Relaxed structures from a DFT study of the etch step (*Si)2(*SiCl)Si• + IF5(g) → (*Si)2(*SiCl)SiF + IF4(g) (the dangling bond taking F from IF5) on Si(100)-(2×1), with one Cl on each dimer atom

They can include metastable forms and reference structures, such as a clean host or a free molecule. Learned potentials proposed many of the starting structures, and made any amorphous part.

A slab (7 Cl, 1 F, 16 H and 56 Si atoms), relaxed in r2SCAN+rVV10 with the first 32 atoms held:
80
Lattice="10.8715 0 0 0 10.8715 0 0 0 27.5" pbc="T T F"
H 0.805 0.805 6.004
H 6.24 0.804 6
H 1.913 1.913 6.004
H 7.35 1.914 6
H 3.523 3.523 6.004
H 8.958 3.522 6
H 4.63 4.63 6.004
H 10.068 4.632 6
H 0.804 6.24 6
H 6.241 6.241 6.004
H 1.914 7.35 6
H 7.348 7.348 6.004
H 3.522 8.958 6
H 8.959 8.959 6.004
H 4.632 10.068 6
H 10.066 10.066 6.004
Si 0 0 6.927
Si 5.436 0 6.927
Si 2.718 2.718 6.927
Si 8.154 2.718 6.927
Si 0 5.436 6.927
Si 5.436 5.436 6.927
Si 2.718 8.154 6.927
Si 8.154 8.154 6.927
Si 4.077 1.359 8.286
Si 9.513 1.359 8.286
Si 1.359 4.077 8.286
Si 6.795 4.077 8.286
Si 4.077 6.795 8.286
Si 9.513 6.795 8.286
Si 1.359 9.513 8.286
Si 6.795 9.513 8.286
Si 8.132 0.022 9.642
Si 5.459 2.695 9.642
Si 10.85 2.74 9.642
Si 8.174 5.414 9.643
Si 2.696 5.457 9.642
Si 0.021 8.133 9.643
Si 5.414 8.175 9.642
Si 2.739 10.851 9.643
Si 1.359 1.362 10.924
Si 4.078 4.076 10.92
Si 6.792 6.794 10.924
Si 9.511 9.514 10.923
Si 6.796 1.358 11.078
Si 9.511 4.075 11.075
Si 1.359 6.795 11.075
Si 4.079 9.514 11.076
Si -0.001 0.002 12.245
Si 2.722 2.72 12.246
Si 5.434 5.432 12.246
Si 8.151 8.154 12.245
Si 8.155 2.715 12.476
Si 10.87 5.434 12.468
Si 2.719 8.155 12.468
Si 5.439 10.87 12.476
Si 9.579 1.292 13.732
Si 4.015 1.424 13.725
Si 1.423 4.014 13.723
Si 6.73 4.138 13.725
Si 4.139 6.73 13.722
Si 9.447 6.858 13.719
Si 6.862 9.446 13.732
Si 1.296 9.578 13.719
Si 2.217 0.502 14.935
Si 0.509 2.216 14.936
Si 4.932 3.221 14.94
Si 3.222 4.931 14.935
Si 7.651 5.937 14.935
Si 5.937 7.644 14.936
Si 10.377 8.648 14.933
Si 8.665 10.36 14.945
F 2.834 5.319 16.439
Cl 2.712 0.004 16.869
Cl 0.044 2.738 16.872
Cl 5.418 2.737 16.883
Cl 8.149 5.442 16.87
Cl 0.034 8.119 16.852
Cl 5.415 8.11 16.872
Cl 8.171 10.854 16.882

A molecule (4 F and 1 I atoms, net moment 1 μB), relaxed in r2SCAN+rVV10:
5
pbc="F F F"
I -0.071 0.179 -0.138
F 1.826 0.543 -0.124
F -0.206 1.06 1.575
F 0.241 -1.146 -1.508
F -1.79 -0.636 0.195
